Relaxed structures from a DFT study of an O vacancy near the interface of amorphous HfO2 on amorphous In3GaZn2O8

They can include metastable forms and reference structures, such as a clean host or a free molecule. Learned potentials proposed many of the starting structures, and made any amorphous part.

A periodic cell (Ga10Hf40In30O159Zn20), relaxed in r2SCAN:
259
Lattice="11 0 0 0 11 0 0 0 26.6804" pbc="T T T"
O 4.342 5.731 0.331
In 1.717 9.242 0.283
O 5.055 0.009 0.523
Ga 0.836 4.079 0.75
O 3.474 8.253 0.726
O 10.507 5.389 0.926
In 9.627 1.826 0.968
Zn 5.068 1.879 1.08
O 0.398 7.78 1.139
O 7.001 5.292 1.443
Zn 6.899 7.382 1.422
O 7.415 9.649 1.479
O 8.847 7.335 1.56
In 9.604 9.369 1.831
O 0.573 2.604 1.915
O 0.691 10.205 1.926
In 1.874 0.947 1.989
O 1.934 5.041 2.002
In 4.859 9.502 1.964
In 3.655 6.494 2.114
Zn 7.22 0.413 2.279
O 3.557 2.168 2.4
In 8.88 5.284 2.367
Ga 0.728 6.452 2.422
O 9.227 0.398 2.502
O 6.408 2.263 2.532
Zn 5.926 4.114 2.482
O 9.129 3.204 2.772
O 5.384 7.604 2.758
O 3.125 10.408 2.942
Zn 3.02 3.79 3.319
O 2.118 7.337 3.301
O 4.59 5.017 3.48
O 5.793 10.703 3.545
O 10.51 5.923 3.69
In 1.535 9.245 3.732
Zn 4.267 0.873 3.792
O 10.258 9.074 3.934
Zn 7.749 2.42 3.985
In 10.974 3.409 3.978
O 0.66 1.299 4.267
O 7.895 5.643 4.256
In 9.944 0.115 4.552
In 5.78 6.6 4.66
O 1.842 3.927 4.824
In 9.257 7.362 4.807
O 7.291 8.114 4.885
O 8.018 0.7 4.992
In 6.648 9.961 5.341
O 3.494 1.401 5.424
O 7.074 3.102 5.688
O 9.811 3.713 5.66
O 3.843 6.93 5.687
O 1.837 9.27 5.786
Ga 8.089 4.671 5.876
In 1.535 1.291 6.205
In 2.593 5.301 6.205
O 6.29 5.497 6.34
O 4.728 9.741 6.329
Ga 3.358 8.48 6.535
O 10.699 0.066 6.56
O 9.919 7.915 6.679
Ga 4.249 0.467 6.826
Zn 5.479 3.616 6.816
In 7.617 1.464 7.027
Zn 0.316 9.185 7.02
O 7.413 10.394 7.236
O 5.537 1.611 7.398
O 3.787 4.218 7.465
O 8.795 5.371 7.478
O 1.009 5.629 7.495
In 10.573 4.046 7.669
O 2.722 0.388 7.829
O 0.862 2.334 7.926
O 9.101 2.38 8.109
Zn 6.516 6.065 8.131
Ga 9.333 7.041 8.218
O 2.869 8.136 8.304
In 10.347 0.64 8.573
O 6.368 4.085 8.751
O 7.534 7.602 8.758
O 0.534 9.757 8.946
Zn 1.558 6.726 8.981
In 6.975 9.666 9.098
Zn 5.404 1.362 9.407
Zn 2.123 2.045 9.373
In 2.714 9.939 9.405
In 4.356 4.485 9.483
O 4.899 10.437 9.62
O 7.266 1.261 9.669
O 9.006 10.101 9.724
In 8.064 3.465 9.752
O 10.157 4.324 9.798
O 5.346 6.386 9.795
O 3.988 2.498 9.892
O 2.731 5.681 10.245
Ga 10.399 8.882 10.246
O 10.434 1.216 10.537
O 0.651 7.415 10.63
O 2.338 0.508 10.722
Ga 10.003 6.042 10.752
In 7.078 7.047 10.943
In 3.938 7.154 11.114
O 6.473 9.032 11.129
In 8.481 0.634 11.236
O 1.648 2.985 11.194
O 8.112 5.283 11.167
O 9.118 7.74 11.284
O 3.305 9.062 11.466
In 10.598 3.058 11.607
Ga 5.026 10.117 11.569
Zn 0.793 0.409 11.85
O 8.488 2.726 11.754
In 3.565 1.956 11.94
O 10.918 9.657 12.013
O 4.046 4.07 12.142
In 2.036 4.809 12.097
O 5.405 0.876 12.229
O 10.858 5.198 12.234
O 5.478 6.727 12.556
In 1.36 8.242 12.674
Zn 8.06 4.274 12.886
O 8.048 10.675 13
O 2.647 6.597 13.14
In 9.176 8.818 13.107
O 10.801 1.505 13.156
Ga 4.997 5.087 13.292
O 2.58 0.989 13.549
O 5.109 9.816 13.592
O 6.418 4.08 13.811
O 10.722 7.483 13.835
O 1.244 3.926 13.978
Zn 5.895 8.056 13.975
O 7.755 7.772 14.115
Hf 6.323 0.386 14.198
Zn 3.305 10.352 14.331
O 9.185 4.597 14.432
Hf 10.97 5.573 14.388
O 2.21 8.737 14.642
Zn 9.761 0.731 14.686
Hf 1.171 2.035 14.688
O 4.32 5.3 15.018
O 5.207 1.912 15.086
O 8.046 0.452 15.377
Hf 3.14 7.008 15.353
O 0.456 10.929 15.377
Zn 8.293 6.714 15.571
O 10.42 2.423 15.669
O 4.911 7.973 15.658
Hf 5.82 3.889 15.778
O 1.491 5.921 15.828
O 5.813 10.712 16.125
O 2.457 2.355 16.227
O 10.002 5.957 16.271
O 3.09 10.706 16.281
O 7.479 2.806 16.4
Hf 9.248 3.868 16.439
O 6.957 5.444 16.384
Hf 1.338 9.729 16.665
Hf 4.327 1.185 16.835
O 7.643 7.928 17.063
Hf 5.816 8.921 17.201
Hf 7.797 0.923 17.318
O 4.641 3.393 17.34
O 2.512 7.83 17.285
O 10.801 8.284 17.379
O 0.145 4.108 17.589
Hf 0.652 6.411 17.66
O 9.485 10.68 17.653
Hf 2.03 3.309 17.91
O 8.631 4.648 18.227
O 5.942 1.26 18.29
O 9.242 2.074 18.253
Hf 9.042 8.804 18.339
Hf 7.08 6.016 18.352
O 5.301 7.375 18.424
O 4.495 9.897 18.517
O 7.227 10.028 18.509
O 1.284 10.665 18.47
O 3.362 1.861 18.67
O 2.192 5.177 18.718
O 0.897 2.133 19.123
Hf 10.486 0.559 19.231
O 5.979 4.8 19.337
Hf 5.237 2.984 19.434
Hf 10.061 3.675 19.438
Hf 3.598 8.144 19.36
O 10.684 5.865 19.507
O 8.347 7.185 19.498
O 1.486 7.714 19.737
O 10.011 9.484 20
Hf 5.908 10.696 20.035
Hf 2.502 0.662 20.089
O 6.83 2.417 20.491
Hf 1.531 5.775 20.643
O 4.521 1.03 20.722
O 9.829 1.938 20.711
O 8.723 4.492 20.739
O 3.627 6.577 20.655
O 2.721 9.698 20.73
O 5.091 9.038 20.908
O 0.639 0.176 21.007
O 0.495 3.987 21.041
O 4.288 3.68 21.132
Hf 9.298 6.341 21.147
Hf 0.705 9.067 21.196
O 7.342 10.651 21.383
O 2.301 1.916 21.715
O 0.105 6.977 21.884
Hf 7.49 3.463 21.986
Hf 0.319 2.137 22.088
O 8.034 7.611 22.096
Hf 4.402 5.485 22.21
O 6.417 5.188 22.382
O 2.264 5.633 22.538
Hf 3.914 9.124 22.59
Hf 4.151 2.14 22.651
Hf 8.213 9.523 22.671
O 1.969 8.556 22.822
O 10.228 9.396 22.804
O 4.195 0.025 23.115
O 8.866 5.369 23.087
O 6.19 2.344 23.248
O 8.896 2.605 23.278
O 4.811 7.356 23.27
O 4.038 4.045 23.621
O 0.605 0.668 23.732
O 0.437 3.245 23.817
Hf 7.262 6.58 23.804
Hf 1.354 6.86 23.832
O 7.277 8.642 24.269
O 8.617 10.916 24.261
Hf 9.726 4.201 24.546
O 3.215 1.83 24.562
Hf 7.523 1.702 24.686
Hf 10.511 10.242 24.703
O 6.133 0.183 24.932
O 10.936 5.9 24.913
O 3.755 9.189 24.854
O 5.761 5.783 25.004
O 2.809 6.295 25.052
O 0.59 8.496 25.248
Hf 4.125 0.11 25.266
Hf 1.173 1.891 25.276
O 8.045 3.507 25.491
O 8.406 6.258 25.495
Hf 3.868 4.303 25.595
Hf 4.49 7.372 25.595
Hf 7.29 9.885 26.083
O 10.844 0.564 26.21
O 10.6 3.12 26.203
O 9.293 9.147 26.224
O 5.306 3.134 26.34
O 2.173 3.507 26.287
Zn 6.769 4.684 26.317
Hf 10.029 7.108 26.362
O 2.381 0.297 26.512
O 6.043 8.286 26.559
O 7.93 0.961 26.651

A periodic cell (Ga10Hf40In30O159Zn20), relaxed in r2SCAN:
259
Lattice="11 0 0 0 11 0 0 0 26.6804" pbc="T T T"
O 4.339 5.73 0.33
In 1.712 9.24 0.281
O 5.05 0.009 0.519
Ga 0.832 4.077 0.75
O 3.469 8.253 0.723
O 10.5 5.386 0.927
In 9.625 1.825 0.969
Zn 5.068 1.877 1.078
O 0.394 7.778 1.137
O 6.999 5.293 1.446
Zn 6.897 7.387 1.425
O 7.411 9.65 1.478
O 8.844 7.334 1.566
In 9.6 9.368 1.831
O 0.57 2.603 1.916
O 0.687 10.204 1.923
In 1.872 0.946 1.978
O 1.931 5.042 1.998
In 4.854 9.502 1.96
In 3.651 6.494 2.113
Zn 7.22 0.416 2.28
O 3.553 2.168 2.395
In 8.875 5.281 2.374
Ga 0.725 6.451 2.42
O 9.225 0.395 2.499
O 6.405 2.266 2.535
Zn 5.918 4.113 2.475
O 9.126 3.204 2.788
O 5.378 7.603 2.754
O 3.118 10.408 2.939
Zn 3.014 3.788 3.315
O 2.114 7.338 3.3
O 4.587 5.016 3.481
O 5.786 10.706 3.534
O 10.508 5.921 3.689
In 1.53 9.245 3.731
Zn 4.259 0.873 3.789
O 10.257 9.076 3.937
Zn 7.734 2.432 3.999
In 10.969 3.412 3.988
O 0.643 1.304 4.278
O 7.899 5.629 4.276
In 9.931 0.116 4.553
In 5.785 6.594 4.656
O 1.841 3.937 4.819
In 9.255 7.361 4.8
O 7.29 8.113 4.852
O 8.008 0.711 4.986
In 6.641 9.956 5.323
O 3.483 1.401 5.419
O 7.083 3.101 5.719
O 9.819 3.733 5.682
O 3.849 6.931 5.68
O 1.828 9.266 5.788
Ga 8.09 4.672 5.91
In 1.526 1.267 6.207
In 2.607 5.3 6.2
O 4.719 9.742 6.312
O 6.294 5.51 6.355
Ga 3.356 8.479 6.532
O 10.683 0.052 6.565
O 9.916 7.876 6.684
Ga 4.242 0.465 6.818
Zn 5.486 3.61 6.834
In 7.613 1.437 7.048
Zn 0.3 9.166 7.019
O 7.432 10.359 7.198
O 5.531 1.602 7.396
O 3.797 4.23 7.476
O 1.025 5.63 7.491
O 8.774 5.33 7.551
In 10.602 4.046 7.667
O 2.717 0.388 7.824
O 0.854 2.321 7.927
Zn 6.461 6.116 8.129
O 9.075 2.377 8.154
Ga 9.314 7.037 8.238
O 2.883 8.124 8.301
In 10.348 0.625 8.58
O 6.352 4.064 8.765
O 7.525 7.626 8.764
O 0.56 9.745 8.936
Zn 1.573 6.727 8.977
In 6.992 9.735 9.108
Zn 5.391 1.356 9.41
Zn 2.119 2.031 9.375
In 2.713 9.935 9.403
In 4.352 4.479 9.503
O 7.22 0.985 9.602
O 4.849 10.419 9.626
In 8.122 3.624 9.693
O 9.061 10.084 9.716
O 10.213 4.358 9.797
O 5.357 6.379 9.804
O 3.984 2.491 9.892
O 2.738 5.689 10.255
Ga 10.431 8.893 10.257
O 10.448 1.22 10.539
O 0.665 7.416 10.634
O 2.334 0.508 10.725
Ga 10.041 6.084 10.758
In 7.096 7.086 10.936
In 3.949 7.164 11.113
O 6.475 9.054 11.135
In 8.484 0.647 11.207
O 1.654 2.991 11.197
O 8.14 5.324 11.162
O 9.135 7.766 11.299
O 3.29 9.056 11.488
O 8.455 2.75 11.644
In 10.597 3.067 11.588
Ga 5.016 10.126 11.561
Zn 0.799 0.424 11.869
In 3.56 1.956 11.942
O 10.944 9.666 12.027
O 4.056 4.074 12.132
In 2.043 4.812 12.106
O 5.401 0.884 12.227
O 10.867 5.204 12.236
O 5.491 6.733 12.553
In 1.377 8.251 12.688
Zn 8.067 4.268 12.86
O 8.066 10.712 12.992
In 9.191 8.845 13.116
O 10.78 1.537 13.152
O 2.652 6.597 13.155
Ga 5.011 5.091 13.281
O 2.561 0.986 13.545
O 5.106 9.825 13.591
O 6.43 4.077 13.794
O 10.729 7.489 13.837
O 1.25 3.93 13.984
Zn 5.897 8.065 13.969
O 7.761 7.805 14.12
Hf 6.323 0.389 14.193
Zn 3.306 10.358 14.334
O 9.191 4.586 14.413
Hf 10.972 5.577 14.387
Zn 9.75 0.737 14.679
Hf 1.162 2.041 14.69
O 2.215 8.739 14.657
O 4.331 5.298 15.009
O 5.204 1.914 15.074
O 8.041 0.438 15.38
Hf 3.144 7.003 15.354
O 0.446 10.928 15.365
Zn 8.292 6.727 15.564
O 10.414 2.421 15.676
O 4.913 7.973 15.653
Hf 5.825 3.888 15.765
O 1.491 5.921 15.833
O 5.804 10.716 16.123
O 2.454 2.365 16.222
O 9.995 5.957 16.261
O 3.081 10.718 16.281
O 7.48 2.799 16.389
Hf 9.241 3.873 16.432
O 6.97 5.439 16.372
Hf 1.334 9.731 16.657
Hf 4.327 1.192 16.831
O 7.638 7.926 17.063
Hf 5.812 8.924 17.199
Hf 7.794 0.921 17.317
O 4.654 3.39 17.331
O 2.512 7.831 17.289
O 10.797 8.284 17.374
O 0.137 4.11 17.587
Hf 0.649 6.413 17.66
O 9.483 10.678 17.652
Hf 2.019 3.31 17.908
O 8.626 4.646 18.224
O 5.94 1.26 18.29
O 9.235 2.071 18.256
Hf 7.077 6.017 18.344
Hf 9.039 8.804 18.337
O 5.296 7.375 18.417
O 4.49 9.896 18.515
O 7.224 10.027 18.506
O 1.28 10.665 18.465
O 3.358 1.868 18.666
O 2.188 5.176 18.717
O 0.89 2.133 19.119
Hf 10.482 0.557 19.23
O 5.975 4.803 19.331
Hf 5.236 2.986 19.431
Hf 10.054 3.673 19.436
Hf 3.591 8.142 19.352
O 10.678 5.864 19.505
O 8.341 7.183 19.495
O 1.478 7.712 19.734
O 10.007 9.482 19.999
Hf 5.904 10.695 20.033
Hf 2.499 0.661 20.083
O 6.826 2.421 20.491
Hf 1.526 5.774 20.642
O 4.517 1.03 20.718
O 9.827 1.937 20.711
O 8.718 4.491 20.739
O 3.62 6.578 20.652
O 2.718 9.696 20.725
O 5.09 9.039 20.907
O 0.637 0.175 21.004
O 0.491 3.986 21.038
O 4.286 3.681 21.129
Hf 9.293 6.341 21.145
Hf 0.702 9.066 21.194
O 7.34 10.653 21.38
O 2.298 1.915 21.71
O 0.1 6.976 21.883
Hf 7.485 3.464 21.987
Hf 0.317 2.136 22.085
O 8.03 7.611 22.094
Hf 4.397 5.485 22.207
O 6.412 5.189 22.38
O 2.259 5.632 22.537
Hf 4.147 2.14 22.648
Hf 3.911 9.123 22.586
Hf 8.209 9.524 22.669
O 1.965 8.555 22.819
O 10.224 9.397 22.802
O 4.192 0.024 23.111
O 8.861 5.369 23.086
O 6.185 2.345 23.248
O 8.89 2.606 23.279
O 4.808 7.355 23.268
O 4.034 4.046 23.618
O 0.601 0.667 23.729
O 0.432 3.245 23.815
Hf 7.257 6.581 23.802
Hf 1.349 6.86 23.831
O 7.272 8.643 24.267
O 8.613 10.917 24.261
Hf 9.722 4.201 24.545
O 3.211 1.83 24.559
Hf 7.518 1.703 24.687
Hf 10.506 10.242 24.701
O 6.13 0.183 24.931
O 10.932 5.9 24.913
O 3.752 9.188 24.851
O 5.757 5.783 25.003
O 2.805 6.295 25.05
O 0.586 8.496 25.246
Hf 4.122 0.109 25.262
Hf 1.169 1.891 25.273
O 8.041 3.508 25.492
O 8.399 6.259 25.495
Hf 3.865 4.302 25.593
Hf 4.486 7.372 25.593
Hf 7.287 9.885 26.082
O 10.84 0.564 26.208
O 10.596 3.119 26.202
O 9.289 9.145 26.223
O 5.304 3.136 26.34
O 2.169 3.506 26.286
Zn 6.768 4.69 26.317
Hf 10.023 7.106 26.362
O 2.376 0.296 26.508
O 6.039 8.286 26.558
O 7.926 0.963 26.652

A periodic cell (Ga10Hf40In30O159Zn20, charge +2), relaxed in r2SCAN:
259
Lattice="11 0 0 0 11 0 0 0 26.6804" pbc="T T T"
In 1.78 9.222 0.265
O 4.391 5.708 0.353
O 5.13 10.959 0.524
Ga 0.879 4.042 0.746
O 3.518 8.216 0.777
O 10.565 5.37 0.923
In 9.665 1.796 0.954
Zn 5.1 1.832 1.054
O 0.444 7.767 1.138
Zn 6.957 7.339 1.427
O 7.008 5.246 1.454
O 7.468 9.61 1.505
O 8.9 7.3 1.637
In 9.667 9.376 1.784
O 0.598 2.589 1.923
O 0.759 10.183 1.927
In 1.917 0.932 1.985
O 1.997 4.993 2.002
In 4.922 9.454 1.963
In 3.72 6.464 2.142
Zn 7.263 0.375 2.275
In 8.903 5.223 2.316
O 3.601 2.135 2.386
Ga 0.791 6.406 2.37
O 9.273 0.384 2.504
Zn 5.926 4.051 2.469
O 6.387 2.187 2.572
O 9.13 3.171 2.778
O 5.488 7.581 2.861
O 3.202 10.389 2.937
Zn 3.034 3.736 3.307
O 2.151 7.28 3.318
O 4.612 4.971 3.507
O 5.867 10.596 3.593
O 10.599 5.795 3.65
In 1.616 9.217 3.699
Zn 4.358 0.847 3.771
O 10.293 9.058 3.872
Zn 7.765 2.359 3.976
In 10.973 3.403 3.968
O 0.684 1.303 4.249
O 7.928 5.709 4.227
In 9.998 0.096 4.541
In 9.443 7.294 4.634
In 5.79 6.532 4.705
O 1.872 3.793 4.855
O 8.05 0.637 4.994
O 3.555 1.41 5.388
In 6.681 9.885 5.386
O 7.447 7.946 5.538
O 7.061 3.079 5.651
O 9.786 3.733 5.657
O 3.873 6.91 5.714
Ga 8.062 4.657 5.824
O 1.865 9.234 5.755
In 2.633 5.252 6.144
In 1.575 1.472 6.162
O 6.24 5.417 6.37
O 4.751 9.726 6.366
O 10.738 0.136 6.545
O 10.006 8.021 6.538
Ga 3.37 8.47 6.534
Ga 4.237 0.46 6.805
Zn 5.451 3.559 6.855
In 7.625 1.442 6.976
Zn 0.382 9.275 7.015
O 1.007 5.615 7.328
O 8.73 5.61 7.302
Ga 8.444 7.483 7.254
O 7.451 10.366 7.269
O 5.55 1.579 7.405
O 3.763 4.215 7.505
In 10.502 4.172 7.647
O 2.695 0.456 7.79
O 0.815 2.425 7.912
O 9.029 2.425 8.096
Zn 6.374 5.988 8.196
O 2.842 8.184 8.303
In 10.36 0.729 8.531
O 7.351 7.695 8.682
O 6.296 4.062 8.807
Zn 1.53 6.737 8.784
O 0.505 9.822 8.934
In 6.878 9.8 9.163
Zn 5.358 1.425 9.41
Zn 2.074 2.106 9.354
In 2.668 10.01 9.378
In 4.245 4.524 9.543
O 7.21 1.206 9.709
O 10.017 4.359 9.746
O 8.954 10.115 9.714
O 4.816 10.501 9.654
In 8 3.426 9.77
O 5.278 6.393 9.837
O 10.952 7.187 9.792
O 3.933 2.53 9.903
Ga 10.302 8.895 10.146
O 2.601 5.817 10.235
O 10.391 1.248 10.514
O 2.284 0.569 10.703
Ga 9.843 5.997 10.759
In 6.983 7.071 11.012
In 3.867 7.215 11.146
O 6.357 9.043 11.125
O 1.598 3.059 11.161
O 8.019 5.293 11.163
In 8.477 0.641 11.256
O 9.007 7.743 11.25
O 3.194 9.114 11.496
In 10.571 3.075 11.626
Ga 4.949 10.168 11.607
Zn 0.735 0.396 11.798
O 8.469 2.741 11.766
In 3.515 1.996 11.946
O 10.981 9.543 11.886
O 3.991 4.149 12.092
In 1.972 4.876 12.084
O 5.361 0.914 12.25
O 10.811 5.264 12.204
O 5.403 6.766 12.578
Zn 8.025 4.284 12.91
In 1.421 8.436 12.909
O 8.058 10.637 12.99
O 10.793 1.469 13.135
O 2.571 6.676 13.113
In 9.153 8.789 13.071
Ga 4.95 5.11 13.297
O 2.57 1.011 13.556
O 5.083 9.839 13.602
O 6.369 4.097 13.796
O 10.722 7.554 13.843
O 1.189 3.95 13.943
Zn 5.884 8.085 14
O 7.732 7.709 14.053
Hf 6.316 0.408 14.224
O 9.187 4.605 14.417
Hf 10.954 5.617 14.391
Zn 3.35 10.444 14.424
Zn 9.771 0.707 14.71
Hf 1.157 2.059 14.692
O 2.271 8.787 14.772
O 4.29 5.312 15.026
O 5.205 1.923 15.09
O 8.042 0.456 15.373
O 0.473 10.917 15.364
Hf 3.164 7.019 15.451
Zn 8.267 6.731 15.576
O 10.406 2.417 15.657
O 4.938 7.983 15.686
Hf 5.823 3.902 15.786
O 1.473 5.95 15.817
O 5.8 10.717 16.121
O 2.445 2.388 16.217
O 9.99 5.972 16.257
O 3.08 10.749 16.345
O 7.482 2.814 16.387
Hf 9.248 3.881 16.441
O 6.95 5.455 16.39
Hf 1.33 9.746 16.709
Hf 4.343 1.211 16.864
O 7.662 7.946 17.062
Hf 5.836 8.939 17.234
Hf 7.815 0.935 17.328
O 4.649 3.401 17.343
O 2.542 7.815 17.325
O 10.823 8.285 17.393
O 0.146 4.118 17.578
Hf 0.648 6.4 17.677
O 9.509 10.688 17.652
Hf 2.03 3.312 17.921
O 8.639 4.656 18.224
O 5.959 1.27 18.293
O 9.244 2.083 18.256
Hf 7.089 6.025 18.368
O 5.324 7.381 18.436
Hf 9.06 8.812 18.351
O 4.516 9.902 18.542
O 7.248 10.046 18.517
O 1.292 10.675 18.499
O 3.369 1.871 18.682
O 2.192 5.181 18.717
O 0.893 2.143 19.128
Hf 10.489 0.564 19.254
Hf 10.068 3.681 19.445
O 5.994 4.803 19.35
Hf 3.619 8.144 19.39
Hf 5.253 2.99 19.45
O 10.692 5.865 19.514
O 8.361 7.194 19.508
O 1.503 7.714 19.757
O 10.029 9.49 20.007
Hf 2.516 0.661 20.106
Hf 5.926 10.7 20.059
O 6.842 2.406 20.501
O 4.535 1.028 20.735
O 9.833 1.947 20.719
O 8.729 4.498 20.744
Hf 1.547 5.774 20.658
O 3.645 6.569 20.667
O 2.736 9.699 20.75
O 5.109 9.033 20.925
O 0.649 0.182 21.022
O 0.505 3.987 21.049
O 4.307 3.674 21.146
Hf 9.313 6.342 21.161
Hf 0.719 9.066 21.211
O 7.359 10.643 21.407
O 2.319 1.915 21.729
O 0.125 6.967 21.896
Hf 7.515 3.448 21.994
Hf 0.334 2.135 22.093
O 8.046 7.601 22.118
Hf 4.428 5.474 22.22
O 6.442 5.173 22.399
O 2.29 5.619 22.55
Hf 3.931 9.11 22.603
Hf 4.173 2.132 22.66
Hf 8.218 9.513 22.699
O 1.985 8.548 22.838
O 10.235 9.382 22.813
O 4.222 0.005 23.129
O 8.893 5.358 23.106
O 6.218 2.333 23.263
O 8.925 2.591 23.289
O 4.822 7.343 23.292
O 4.066 4.035 23.634
O 0.627 0.65 23.738
O 0.471 3.23 23.827
Hf 7.293 6.559 23.82
Hf 1.388 6.845 23.841
O 7.285 8.622 24.304
O 8.642 10.898 24.289
Hf 9.761 4.178 24.55
O 3.245 1.812 24.567
Hf 7.549 1.687 24.695
Hf 10.539 10.225 24.704
O 6.165 0.166 24.933
O 10.962 5.888 24.915
O 3.767 9.169 24.893
O 5.79 5.767 25.016
O 2.835 6.279 25.084
Hf 4.161 0.094 25.265
Hf 1.21 1.867 25.274
O 0.616 8.477 25.259
O 8.09 3.481 25.518
O 8.431 6.246 25.532
Hf 3.9 4.286 25.605
Hf 4.522 7.349 25.606
Hf 7.303 9.868 26.101
O 10.886 0.534 26.225
O 10.638 3.096 26.207
O 9.318 9.119 26.242
O 5.343 3.111 26.347
O 2.213 3.475 26.291
Zn 6.797 4.659 26.313
Hf 10.072 7.088 26.357
O 2.431 0.282 26.526
O 6.06 8.261 26.619
O 7.949 0.934 26.676
